Relaxed structures from a DFT study of a vacancy of Se beside a vacancy of Se in the same plane in free-standing monolayer 1T-SnSe2

They can include metastable forms and reference structures, such as a clean host or a free molecule. Learned potentials proposed many of the starting structures, and made any amorphous part.

A slab (Se70Sn36, charge +1, net moment 1 μB), relaxed in HSE06:
106
Lattice="22.9362 0 0 -11.4681 19.8634 0 0 0 19" pbc="T T F"
Se 4.037 4.499 7.539
Se 2.09 7.871 7.542
Se 5.854 7.798 7.748
Se 1.829 1.092 7.783
Se 5.742 1.103 7.786
Se -0.032 4.397 7.781
Se 7.737 4.42 7.808
Se -1.963 7.662 7.783
Se 17.067 7.742 7.812
Se 0.004 11.045 7.792
Se 3.872 11.115 7.816
Se 11.413 17.534 7.817
Se 9.585 1.096 7.906
Se 11.525 4.394 7.941
Se 9.604 7.746 7.87
Se 13.387 7.709 7.927
Se -3.857 11.019 7.859
Se 11.472 11.041 7.894
Se 15.272 11.032 7.883
Se 7.685 11.07 7.874
Se -5.741 14.344 7.902
Se 13.364 14.335 7.885
Se -1.936 14.35 7.896
Se 1.918 14.376 7.914
Se 9.544 14.364 7.934
Se -7.679 17.636 7.858
Se -3.832 17.634 7.892
Se -0.002 17.654 7.95
Se 13.403 1.098 8.012
Se 5.743 14.408 7.951
Se 3.829 17.679 8.018
Se 15.364 4.369 8.07
Se 7.642 17.743 8.077
Se 17.254 1.134 8.164
Se 21.026 1.322 8.36
Se 19.3 4.308 8.355
Sn 2.125 3.486 8.91
Sn 0.257 6.72 8.913
Sn 3.934 6.687 9.222
Sn 3.815 0.026 9.334
Sn 5.803 3.32 9.297
Sn 18.883 6.712 9.297
Sn -1.895 9.915 9.336
Sn 1.953 9.988 9.304
Sn 11.43 19.621 9.303
Sn 7.691 6.638 9.379
Sn 5.77 9.965 9.384
Sn 17.169 9.959 9.429
Sn -0.009 13.243 9.438
Sn 13.385 16.514 9.432
Sn -3.828 19.857 9.432
Sn 9.572 3.304 9.455
Sn 11.46 6.62 9.492
Sn 15.218 6.599 9.544
Sn 9.568 9.94 9.457
Sn 13.366 9.934 9.466
Sn -3.825 13.237 9.457
Sn 7.639 13.239 9.5
Sn 11.462 13.233 9.47
Sn 15.283 13.24 9.466
Sn 3.823 13.261 9.466
Sn -1.924 16.547 9.486
Sn 1.893 16.548 9.53
Sn -5.741 16.556 9.455
Sn -0.015 19.852 9.524
Sn 13.36 3.293 9.571
Sn 5.708 16.547 9.581
Sn 9.499 16.503 9.553
Sn 3.8 19.852 9.637
Sn 17.168 3.281 9.791
Sn 7.602 19.852 9.794
Sn -1.898 3.324 10.209
Se 1.907 5.515 10.668
Se 3.687 2.324 10.755
Se 0.03 8.652 10.758
Se 5.709 5.517 10.854
Se -3.768 8.754 10.941
Se 3.809 8.807 10.858
Se -9.592 18.847 10.944
Se 7.575 2.232 10.968
Se 9.512 5.513 11.013
Se 7.632 8.82 10.972
Se 11.463 8.848 11.039
Se 15.31 8.846 11.027
Se -5.713 12.106 11.027
Se -1.914 12.056 10.976
Se 1.895 12.066 10.976
Se 5.707 12.102 11.021
Se 9.571 12.125 11.043
Se 13.374 12.136 11.034
Se -3.845 15.439 11.032
Se -7.663 15.486 11.027
Se 11.493 15.46 11.032
Se -1.959 18.748 11.048
Se -5.807 18.801 10.972
Se 11.401 2.201 11.087
Se 13.341 5.524 11.115
Se 17.194 5.61 11.141
Se -0.036 15.417 11.052
Se 3.782 15.397 11.096
Se 7.631 15.415 11.124
Se 1.847 18.726 11.131
Se 9.63 18.71 11.147
Se 15.178 2.206 11.227
Se 5.674 18.668 11.231
Se 18.893 2.083 11.461

A slab (Se70Sn36, charge -1, net moment 1 μB), relaxed in HSE06:
106
Lattice="22.9362 0 0 -11.4681 19.8634 0 0 0 19" pbc="T T F"
Se 0.048 4.269 7.571
Se 4.096 4.505 7.603
Se 2.051 7.796 7.644
Se -2.034 7.722 7.677
Se 1.984 1.039 7.814
Se 16.99 7.788 7.775
Se 0.023 11.053 7.8
Se 5.78 1.064 7.892
Se 7.744 4.412 7.905
Se 5.827 7.786 7.85
Se -3.854 11.016 7.867
Se 3.866 11.067 7.89
Se -1.906 14.335 7.913
Se 1.926 14.357 7.943
Se -3.817 17.613 7.943
Se 9.586 1.09 7.971
Se 13.382 1.09 8.04
Se 11.507 4.411 8.011
Se 13.336 7.732 7.991
Se 9.592 7.756 7.975
Se 7.687 11.097 7.992
Se 11.46 11.088 8.029
Se 15.238 11.086 7.956
Se -5.746 14.337 7.968
Se 5.754 14.384 8.032
Se -7.661 17.603 7.998
Se 0.011 17.644 7.976
Se 3.833 17.658 8.048
Se 17.185 1.097 8.146
Se 15.319 4.378 8.052
Se 9.575 14.441 8.124
Se 13.341 14.417 8.081
Se 20.825 1.213 8.176
Se 19.231 4.364 8.166
Se 7.651 17.691 8.169
Se 11.441 17.825 8.284
Sn 2.136 3.397 8.861
Sn 0.14 6.564 8.965
Sn 18.877 6.727 9.141
Sn 3.885 6.633 9.297
Sn -1.872 9.873 9.323
Sn 5.794 3.283 9.391
Sn 1.918 9.922 9.356
Sn 17.173 9.961 9.438
Sn 0.004 13.215 9.447
Sn 3.798 0 9.481
Sn 9.571 3.299 9.538
Sn 7.67 6.628 9.475
Sn 15.22 6.597 9.547
Sn 5.751 9.948 9.478
Sn -3.813 13.22 9.476
Sn 3.828 13.242 9.519
Sn -1.91 16.532 9.505
Sn -5.736 16.555 9.538
Sn -3.814 19.843 9.49
Sn 13.372 3.291 9.6
Sn 11.452 6.626 9.571
Sn 9.561 9.958 9.568
Sn 13.359 9.953 9.553
Sn -7.651 13.265 9.564
Sn 7.649 13.272 9.612
Sn 1.913 16.539 9.55
Sn 5.733 16.566 9.649
Sn -0.003 19.844 9.56
Sn 3.811 19.858 9.647
Sn 17.201 3.274 9.718
Sn 11.463 13.291 9.653
Sn -9.558 16.609 9.692
Sn 19.112 0.025 9.794
Sn -1.817 3.267 9.843
Sn 9.546 16.622 9.776
Sn -0.009 0.146 9.929
Se 1.928 5.377 10.691
Se 3.726 2.328 10.842
Se 0.018 8.732 10.82
Se 5.704 5.512 10.933
Se -3.774 8.676 10.885
Se 3.79 8.759 10.929
Se -1.897 12.035 10.969
Se 1.891 12.058 10.997
Se 7.616 2.224 11.051
Se 11.426 2.2 11.135
Se 9.534 5.521 11.095
Se 13.353 5.536 11.147
Se 17.236 5.615 11.053
Se 7.626 8.82 11.069
Se 11.467 8.835 11.128
Se 15.323 8.838 11.051
Se -5.691 12.069 11.063
Se 5.703 12.088 11.099
Se 13.402 12.123 11.148
Se -3.806 15.414 11.066
Se -0.017 15.391 11.061
Se 3.782 15.403 11.136
Se -1.918 18.734 11.083
Se 1.867 18.729 11.148
Se -5.698 18.792 11.054
Se 15.204 2.234 11.219
Se 9.551 12.12 11.172
Se -7.584 15.405 11.151
Se 7.602 15.394 11.234
Se 5.656 18.727 11.244
Se 11.493 15.445 11.269
Se -9.277 18.689 11.28
Se 18.929 2.178 11.384
Se 9.386 18.681 11.429

A slab (Se70Sn36), relaxed in HSE06:
106
Lattice="22.9362 0 0 -11.4681 19.8634 0 0 0 19" pbc="T T F"
Se 2.125 7.854 7.532
Se 0.016 4.356 7.642
Se 4.092 4.517 7.58
Se -1.967 7.654 7.741
Se 1.948 1.053 7.835
Se 5.862 7.802 7.817
Se 17.038 7.764 7.818
Se 0.016 11.047 7.784
Se 5.752 1.07 7.895
Se 7.742 4.421 7.899
Se -3.857 11.01 7.861
Se 3.891 11.103 7.858
Se -1.918 14.328 7.913
Se 1.929 14.356 7.943
Se -3.825 17.615 7.942
Se 9.579 1.092 7.972
Se 11.511 4.412 8.017
Se 13.359 7.73 8.002
Se 9.605 7.761 7.966
Se 7.703 11.112 7.979
Se 11.469 11.095 8.026
Se 15.244 11.08 7.957
Se -5.745 14.336 7.963
Se 5.76 14.397 8.033
Se -7.674 17.615 7.998
Se 0.007 17.645 7.979
Se 13.38 1.092 8.057
Se 15.336 4.38 8.096
Se 13.339 14.422 8.082
Se 9.58 14.451 8.13
Se 3.831 17.659 8.064
Se 17.188 1.103 8.195
Se 7.651 17.701 8.194
Se 20.817 1.238 8.26
Se 19.247 4.35 8.284
Se 11.434 17.84 8.316
Sn 0.253 6.657 8.822
Sn 2.147 3.407 8.853
Sn 3.927 6.651 9.247
Sn 18.861 6.695 9.262
Sn -1.881 9.89 9.305
Sn 1.952 9.959 9.305
Sn 5.801 3.286 9.387
Sn 5.773 9.965 9.45
Sn 17.168 9.96 9.445
Sn 0.003 13.229 9.443
Sn 3.786 0.005 9.487
Sn 9.57 3.299 9.537
Sn 7.684 6.635 9.462
Sn -3.82 13.229 9.475
Sn 3.836 13.256 9.513
Sn -1.917 16.539 9.507
Sn -5.743 16.561 9.535
Sn -3.82 19.845 9.491
Sn 13.362 3.289 9.621
Sn 11.454 6.628 9.572
Sn 15.208 6.595 9.582
Sn 9.572 9.965 9.563
Sn 13.361 9.958 9.556
Sn -7.652 13.269 9.56
Sn 7.656 13.279 9.612
Sn 1.906 16.544 9.556
Sn -0.011 19.845 9.566
Sn 11.467 13.294 9.656
Sn -9.56 16.609 9.701
Sn 5.729 16.563 9.665
Sn 3.799 19.851 9.673
Sn 19.097 0.003 9.837
Sn 17.179 3.262 9.784
Sn 9.545 16.616 9.796
Sn -0.02 0.133 10
Sn 21.072 3.223 10.009
Se 1.847 5.448 10.605
Se 0.031 8.61 10.708
Se 3.713 2.363 10.836
Se 5.692 5.524 10.914
Se -3.737 8.696 10.91
Se 3.787 8.765 10.879
Se -1.891 12.026 10.963
Se 1.883 12.044 10.984
Se 7.607 2.232 11.05
Se 11.411 2.197 11.145
Se 9.519 5.525 11.092
Se 17.195 5.611 11.131
Se 7.622 8.819 11.052
Se 11.469 8.837 11.128
Se 15.327 8.84 11.066
Se -5.676 12.071 11.061
Se 5.693 12.083 11.088
Se 13.409 12.123 11.149
Se -3.807 15.413 11.066
Se -0.024 15.389 11.063
Se 3.768 15.389 11.143
Se -1.926 18.737 11.087
Se -5.708 18.805 11.054
Se 13.335 5.536 11.168
Se 9.553 12.12 11.172
Se -7.579 15.406 11.151
Se 7.597 15.387 11.249
Se 1.849 18.725 11.162
Se 15.18 2.224 11.259
Se 11.497 15.441 11.281
Se -9.26 18.688 11.298
Se 5.637 18.713 11.276
Se 18.901 2.151 11.46
Se 9.376 18.664 11.468

A slab (Se70Sn36, charge -2), relaxed in HSE06:
106
Lattice="22.9362 0 0 -11.4681 19.8634 0 0 0 19" pbc="T T F"
Se 0.127 4.207 7.581
Se 4.105 4.509 7.712
Se -2.059 7.862 7.654
Se 16.967 7.822 7.754
Se 2.041 1.026 7.88
Se 5.808 1.065 7.94
Se -3.851 11.069 7.908
Se 0.034 11.061 7.888
Se -1.895 14.351 7.947
Se 9.598 1.098 7.99
Se 13.389 1.094 8.018
Se 7.74 4.416 7.961
Se 11.503 4.42 8.014
Se 15.328 4.393 8.009
Se 1.86 7.68 7.96
Se 13.319 7.747 7.991
Se 5.753 7.771 7.982
Se 9.553 7.755 8.021
Se 3.819 11.01 8.016
Se 15.227 11.107 7.977
Se -5.751 14.358 8.006
Se 1.924 14.353 7.985
Se -7.647 17.604 8.046
Se -3.811 17.621 7.974
Se 0.019 17.651 7.988
Se 3.834 17.655 8.04
Se 17.196 1.103 8.093
Se 20.85 1.147 8.091
Se 19.242 4.398 8.065
Se 7.646 11.075 8.064
Se 11.439 11.089 8.06
Se 5.733 14.354 8.07
Se 13.335 14.423 8.118
Se 9.564 14.429 8.153
Se 7.653 17.675 8.162
Se 11.452 17.82 8.303
Sn 2.145 3.385 8.943
Sn 18.933 6.782 9.044
Sn -0.109 6.407 9.412
Sn -1.872 9.882 9.384
Sn -5.756 9.979 9.45
Sn 5.794 3.277 9.464
Sn 3.806 6.608 9.471
Sn 7.647 6.621 9.545
Sn 15.247 6.608 9.513
Sn 1.862 9.873 9.527
Sn -3.816 13.239 9.509
Sn 0.001 13.214 9.504
Sn -1.901 16.54 9.526
Sn -7.641 19.849 9.548
Sn -3.798 19.849 9.523
Sn 15.302 0.013 9.616
Sn -1.707 3.298 9.635
Sn 9.583 3.303 9.563
Sn 13.397 3.303 9.573
Sn 11.456 6.63 9.581
Sn 5.712 9.927 9.595
Sn 9.543 9.955 9.613
Sn 13.356 9.958 9.565
Sn 3.809 13.231 9.578
Sn -7.655 13.273 9.599
Sn 1.922 16.546 9.561
Sn -5.727 16.558 9.58
Sn 5.733 16.572 9.65
Sn 0.017 19.856 9.559
Sn 17.251 3.294 9.653
Sn 7.634 13.264 9.653
Sn 11.454 13.293 9.681
Sn -9.561 16.617 9.735
Sn 19.132 0.056 9.755
Sn 9.541 16.629 9.785
Sn -0.005 0.166 9.925
Se 3.778 2.259 10.922
Se 2.03 5.219 10.896
Se -3.811 8.685 10.889
Se 5.739 5.493 11.029
Se 17.283 5.63 10.976
Se 15.317 8.839 11.044
Se -1.934 12.081 11.015
Se 7.651 2.218 11.093
Se 11.459 2.211 11.131
Se 9.563 5.52 11.126
Se 13.385 5.545 11.125
Se 3.786 8.752 11.098
Se 7.636 8.814 11.144
Se 11.472 8.834 11.147
Se -0.055 8.936 11.06
Se -5.712 12.082 11.093
Se 1.898 12.113 11.082
Se -3.803 15.432 11.099
Se -0.009 15.42 11.089
Se -1.893 18.747 11.098
Se -5.667 18.775 11.102
Se 1.891 18.753 11.138
Se 15.238 2.258 11.17
Se 5.699 12.103 11.17
Se 9.549 12.124 11.21
Se 13.389 12.123 11.171
Se -7.59 15.409 11.189
Se 3.792 15.433 11.156
Se 7.599 15.403 11.249
Se 5.673 18.752 11.213
Se 18.937 2.191 11.323
Se 11.477 15.447 11.294
Se -9.288 18.688 11.324
Se 9.375 18.693 11.419

A slab (Se70Sn36, charge +2), relaxed in rev-vdW-DF2:
106
Lattice="23.0873 0 0 -11.5437 19.9942 0 0 0 19" pbc="T T F"
Se 4.05 4.525 7.518
Se 2.096 7.91 7.518
Se 1.835 1.079 7.748
Se -1.996 7.715 7.749
Se 5.874 7.835 7.717
Se 5.796 1.101 7.756
Se -0.049 4.415 7.761
Se 7.789 4.451 7.779
Se 9.672 7.788 7.833
Se 17.193 7.783 7.768
Se -3.877 11.099 7.813
Se 0.003 11.134 7.757
Se 7.732 11.147 7.833
Se 11.55 11.111 7.843
Se 15.375 11.115 7.833
Se 3.901 11.185 7.779
Se 13.466 14.423 7.833
Se 11.489 17.663 7.768
Se -7.718 17.752 7.813
Se 9.647 1.103 7.874
Se 11.604 4.431 7.908
Se 13.467 7.751 7.883
Se -5.781 14.435 7.856
Se -1.934 14.441 7.853
Se 1.93 14.468 7.874
Se 5.791 14.498 7.908
Se 9.598 14.452 7.883
Se -3.852 17.764 7.853
Se 0.005 17.776 7.911
Se 13.503 1.099 7.976
Se 15.475 4.398 8.027
Se 3.856 17.81 7.976
Se 7.699 17.868 8.027
Se 17.357 1.135 8.112
Se 21.18 1.334 8.312
Se 19.44 4.346 8.312
Sn 2.128 3.493 8.929
Sn 0.241 6.762 8.929
Sn 3.952 6.725 9.228
Sn 3.855 0.017 9.337
Sn 5.84 3.343 9.305
Sn 19.017 6.76 9.294
Sn -1.905 9.995 9.337
Sn 1.967 10.051 9.306
Sn 11.515 19.755 9.294
Sn 7.74 6.681 9.384
Sn 5.807 10.028 9.384
Sn 9.632 10.004 9.45
Sn 17.284 10.026 9.418
Sn -0.001 13.337 9.438
Sn 13.477 16.621 9.418
Sn -5.771 16.665 9.45
Sn -3.842 19.989 9.437
Sn 9.638 3.326 9.464
Sn 15.324 6.646 9.534
Sn 11.538 6.663 9.492
Sn 13.457 10 9.452
Sn -3.845 13.329 9.45
Sn 3.852 13.348 9.463
Sn 7.691 13.326 9.492
Sn 11.54 13.319 9.451
Sn 15.388 13.328 9.453
Sn 9.57 16.613 9.534
Sn -1.929 16.659 9.483
Sn 1.913 16.661 9.528
Sn -0.007 19.985 9.528
Sn 13.453 3.315 9.575
Sn 5.749 16.658 9.574
Sn 3.83 19.984 9.637
Sn 17.289 3.301 9.777
Sn 7.655 19.987 9.777
Sn -1.887 3.355 10.195
Se 1.915 5.549 10.714
Se 3.708 2.324 10.803
Se 0.019 8.714 10.803
Se 5.736 5.559 10.9
Se 3.834 8.853 10.9
Se 7.625 2.237 11.013
Se -3.778 8.807 10.973
Se 7.682 8.879 11.01
Se -1.914 12.152 11.013
Se 1.902 12.15 11.013
Se -5.825 18.925 11.012
Se -9.653 18.984 10.972
Se 11.479 2.217 11.131
Se 9.584 5.558 11.055
Se 11.545 8.899 11.069
Se 15.411 8.907 11.055
Se -5.757 12.197 11.054
Se 5.758 12.186 11.055
Se 9.631 12.214 11.069
Se 13.474 12.223 11.054
Se -3.865 15.541 11.065
Se -0.027 15.514 11.088
Se 3.811 15.498 11.13
Se -7.707 15.575 11.054
Se 11.571 15.558 11.054
Se -1.97 18.879 11.088
Se 13.434 5.571 11.151
Se 17.341 5.659 11.164
Se 7.694 15.514 11.151
Se 1.875 18.855 11.171
Se 9.722 18.853 11.164
Se 15.289 2.217 11.261
Se 5.716 18.797 11.261
Se 19.012 2.091 11.482

A slab (Se70Sn36, charge +1, net moment 1 μB), relaxed in rev-vdW-DF2:
106
Lattice="23.0873 0 0 -11.5437 19.9942 0 0 0 19" pbc="T T F"
Se 4.043 4.525 7.532
Se 2.09 7.906 7.529
Se 1.833 1.068 7.744
Se -0.074 4.422 7.745
Se -1.997 7.702 7.737
Se 5.869 7.821 7.722
Se 5.797 1.104 7.757
Se 7.772 4.455 7.782
Se 9.669 7.788 7.837
Se 17.193 7.784 7.766
Se -3.89 11.107 7.806
Se 0.015 11.139 7.754
Se 7.736 11.147 7.836
Se 11.538 11.113 7.843
Se 15.383 11.118 7.831
Se 3.888 11.184 7.781
Se -1.933 14.445 7.849
Se 13.466 14.422 7.83
Se 11.495 17.662 7.76
Se -7.729 17.758 7.807
Se -3.843 17.772 7.849
Se 9.644 1.095 7.871
Se 11.605 4.436 7.908
Se 13.464 7.742 7.882
Se -5.784 14.427 7.851
Se 9.595 14.44 7.879
Se 1.928 14.459 7.87
Se 5.789 14.497 7.907
Se -0.005 17.78 7.905
Se 13.503 1.102 7.971
Se 15.458 4.406 8.017
Se 3.862 17.812 7.969
Se 7.689 17.868 8.019
Se 17.355 1.126 8.1
Se 21.182 1.328 8.287
Se 19.444 4.344 8.282
Sn 2.106 3.49 8.94
Sn 0.23 6.757 8.938
Sn 3.944 6.721 9.237
Sn 3.853 0.021 9.336
Sn 5.832 3.341 9.311
Sn 19.022 6.758 9.283
Sn -1.909 9.991 9.334
Sn 1.96 10.05 9.31
Sn 11.514 19.753 9.282
Sn 7.736 6.68 9.389
Sn 5.803 10.025 9.389
Sn 17.286 10.027 9.416
Sn -3.845 13.328 9.444
Sn -0.005 13.335 9.433
Sn 11.539 13.319 9.449
Sn 15.387 13.327 9.45
Sn 13.477 16.62 9.412
Sn -5.772 16.666 9.445
Sn -3.844 19.991 9.435
Sn 9.635 3.327 9.464
Sn 15.326 6.646 9.53
Sn 11.538 6.664 9.493
Sn 9.63 10.004 9.452
Sn 13.457 9.999 9.451
Sn 3.85 13.347 9.463
Sn 7.69 13.325 9.491
Sn 9.569 16.614 9.528
Sn -1.93 16.66 9.478
Sn 1.911 16.661 9.522
Sn -0.007 19.987 9.524
Sn 13.456 3.317 9.569
Sn 5.749 16.66 9.568
Sn 3.832 19.987 9.627
Sn 19.2 -0.002 9.768
Sn 17.299 3.304 9.764
Sn -1.874 3.357 10.156
Se 1.904 5.56 10.727
Se 3.727 2.315 10.812
Se 0.029 8.718 10.811
Se 5.732 5.557 10.906
Se 3.822 8.849 10.905
Se 7.618 2.233 11.014
Se -3.799 8.806 10.971
Se 7.691 8.876 11.016
Se -5.76 12.199 11.049
Se -1.916 12.165 11.009
Se 1.901 12.153 11.012
Se -5.826 18.934 11.01
Se -9.66 18.98 10.966
Se 11.492 2.214 11.128
Se 9.586 5.568 11.058
Se 13.436 5.57 11.148
Se 11.536 8.895 11.07
Se 15.421 8.904 11.053
Se 5.757 12.199 11.058
Se 9.629 12.214 11.068
Se 13.474 12.234 11.053
Se -3.856 15.538 11.06
Se -0.036 15.512 11.083
Se 3.819 15.499 11.126
Se 7.687 15.514 11.146
Se -7.718 15.572 11.05
Se 11.58 15.556 11.05
Se -1.97 18.878 11.083
Se 17.353 5.667 11.157
Se 1.877 18.865 11.164
Se 9.722 18.87 11.159
Se 15.29 2.216 11.25
Se 5.718 18.799 11.251
Se 19.034 2.091 11.471

A slab (Se70Sn36), relaxed in rev-vdW-DF2:
106
Lattice="23.0873 0 0 -11.5437 19.9942 0 0 0 19" pbc="T T F"
Se 4.049 4.509 7.502
Se 2.08 7.919 7.502
Se 1.865 1.098 7.723
Se 5.777 1.113 7.74
Se -0.061 4.409 7.727
Se -1.966 7.733 7.723
Se 5.902 7.852 7.703
Se 0.003 11.113 7.741
Se 7.786 4.447 7.772
Se 9.659 7.797 7.828
Se 17.19 7.787 7.788
Se -3.883 11.104 7.804
Se 7.733 11.134 7.828
Se 11.548 11.112 7.842
Se 15.377 11.094 7.831
Se 3.895 11.187 7.772
Se -5.762 14.447 7.849
Se 13.447 14.437 7.831
Se -1.953 14.458 7.848
Se -7.718 17.746 7.804
Se -3.849 17.74 7.847
Se 11.49 17.661 7.789
Se 9.664 1.111 7.872
Se 11.606 4.411 7.909
Se 13.489 7.761 7.882
Se 1.945 14.481 7.872
Se 5.774 14.512 7.909
Se 9.617 14.468 7.882
Se 0.004 17.776 7.912
Se 13.486 1.113 7.98
Se 15.474 4.397 8.037
Se 3.858 17.79 7.98
Se 7.696 17.87 8.038
Se 17.376 1.147 8.127
Se 21.134 1.356 8.302
Se 19.436 4.298 8.301
Sn 2.12 3.491 8.905
Sn 0.234 6.757 8.905
Sn 3.95 6.726 9.211
Sn 3.848 0.017 9.324
Sn 5.835 3.338 9.293
Sn 19.038 6.747 9.315
Sn -1.911 9.991 9.325
Sn 1.96 10.051 9.293
Sn 11.513 19.781 9.317
Sn 7.736 6.68 9.374
Sn 5.804 10.026 9.375
Sn 9.632 10.005 9.444
Sn 17.288 10.023 9.417
Sn -3.848 13.327 9.444
Sn -0.007 13.334 9.43
Sn 13.475 16.627 9.417
Sn -5.775 16.665 9.444
Sn -3.849 19.988 9.43
Sn 9.637 3.327 9.46
Sn 15.332 6.647 9.54
Sn 11.54 6.666 9.491
Sn 13.458 10 9.451
Sn 3.851 13.349 9.461
Sn 7.694 13.328 9.491
Sn 11.54 13.322 9.451
Sn 15.387 13.328 9.453
Sn 9.573 16.622 9.541
Sn -1.932 16.659 9.481
Sn 1.912 16.661 9.53
Sn -0.008 19.986 9.53
Sn 13.458 3.319 9.58
Sn 5.754 16.663 9.58
Sn 3.835 19.988 9.641
Sn 19.209 0.003 9.794
Sn 17.301 3.307 9.794
Sn -1.875 3.362 10.167
Se 1.86 5.518 10.699
Se 3.708 2.332 10.786
Se 0.024 8.713 10.786
Se 5.743 5.546 10.888
Se 3.825 8.868 10.888
Se 7.621 2.26 11.005
Se -3.792 8.864 10.977
Se 7.681 8.879 11.001
Se -1.933 12.141 11.006
Se 1.918 12.137 11.006
Se -9.612 18.944 10.978
Se -5.845 18.916 11.005
Se 11.48 2.219 11.131
Se 9.561 5.546 11.051
Se 11.539 8.923 11.067
Se 15.41 8.912 11.056
Se -5.739 12.182 11.052
Se 5.734 12.174 11.051
Se 9.648 12.198 11.067
Se 13.449 12.209 11.056
Se -3.867 15.542 11.06
Se -0.032 15.533 11.086
Se 3.813 15.499 11.131
Se -7.712 15.6 11.052
Se 11.574 15.556 11.056
Se -1.957 18.867 11.086
Se 13.445 5.565 11.154
Se 17.302 5.644 11.189
Se 7.693 15.528 11.154
Se 1.861 18.848 11.172
Se 9.69 18.829 11.19
Se 15.291 2.239 11.27
Se 5.735 18.79 11.27
Se 19.034 2.105 11.498

A slab (Se70Sn36, charge -1, net moment 1 μB), relaxed in rev-vdW-DF2:
106
Lattice="23.0873 0 0 -11.5437 19.9942 0 0 0 19" pbc="T T F"
Se 4.053 4.51 7.518
Se 2.082 7.917 7.518
Se 1.863 1.094 7.702
Se 5.792 1.118 7.749
Se -0.071 4.399 7.701
Se -1.974 7.728 7.71
Se 5.892 7.845 7.715
Se 0.017 11.12 7.748
Se 7.778 4.442 7.785
Se 9.664 7.801 7.843
Se 17.194 7.795 7.789
Se -3.892 11.101 7.809
Se 7.74 11.134 7.843
Se 15.386 11.098 7.842
Se 3.888 11.177 7.785
Se 13.456 14.439 7.84
Se -7.72 17.739 7.806
Se 11.498 17.652 7.779
Se 9.658 1.106 7.881
Se 11.611 4.414 7.921
Se 13.482 7.757 7.891
Se 11.54 11.107 7.854
Se -5.767 14.443 7.857
Se -1.943 14.462 7.857
Se 1.94 14.476 7.88
Se 5.779 14.511 7.919
Se 9.611 14.46 7.889
Se -3.84 17.746 7.857
Se 0 17.773 7.921
Se 13.492 1.118 7.987
Se 15.464 4.396 8.038
Se 3.865 17.79 7.985
Se 7.687 17.853 8.028
Se 17.368 1.144 8.118
Se 21.134 1.349 8.252
Se 19.434 4.302 8.27
Sn 2.106 3.487 8.908
Sn 0.222 6.745 8.913
Sn 3.945 6.72 9.223
Sn 3.846 0.02 9.328
Sn 5.831 3.334 9.307
Sn 19.044 6.745 9.304
Sn -1.907 9.984 9.328
Sn 1.956 10.044 9.305
Sn 11.517 19.787 9.28
Sn 7.734 6.678 9.39
Sn 5.804 10.023 9.391
Sn 17.292 10.023 9.424
Sn -0.006 13.33 9.439
Sn 13.48 16.631 9.422
Sn -3.851 19.988 9.441
Sn 9.637 3.327 9.474
Sn 15.336 6.646 9.547
Sn 11.541 6.666 9.503
Sn 9.632 10.005 9.459
Sn 13.46 10 9.463
Sn -3.846 13.327 9.453
Sn 3.852 13.346 9.473
Sn 7.696 13.327 9.503
Sn 11.542 13.324 9.462
Sn 15.388 13.33 9.464
Sn 9.576 16.625 9.539
Sn -5.774 16.667 9.453
Sn -1.931 16.658 9.491
Sn 1.914 16.659 9.538
Sn -0.007 19.986 9.539
Sn 13.463 3.319 9.585
Sn 5.757 16.663 9.582
Sn 3.84 19.989 9.642
Sn 19.217 0.006 9.774
Sn 17.313 3.31 9.787
Sn -1.859 3.358 10.114
Se 1.867 5.52 10.712
Se 3.719 2.335 10.797
Se 0.035 8.72 10.8
Se 5.734 5.541 10.901
Se 3.817 8.858 10.901
Se 7.617 2.255 11.018
Se -3.804 8.85 10.98
Se 7.692 8.882 11.018
Se -1.926 12.142 11.014
Se 1.913 12.131 11.015
Se -9.634 18.945 10.971
Se -5.839 18.92 11.016
Se 11.494 2.223 11.141
Se 9.572 5.55 11.068
Se 11.534 8.918 11.08
Se 15.423 8.915 11.065
Se -5.745 12.176 11.06
Se 5.744 12.179 11.068
Se 9.644 12.195 11.08
Se 13.459 12.216 11.07
Se -3.859 15.545 11.071
Se -0.036 15.527 11.095
Se 3.824 15.507 11.14
Se -7.718 15.596 11.061
Se 11.582 15.565 11.061
Se -1.961 18.865 11.096
Se 13.446 5.56 11.161
Se 17.326 5.646 11.19
Se 7.693 15.531 11.158
Se 1.871 18.853 11.179
Se 9.707 18.85 11.174
Se 15.297 2.239 11.268
Se 5.743 18.793 11.264
Se 19.064 2.116 11.482
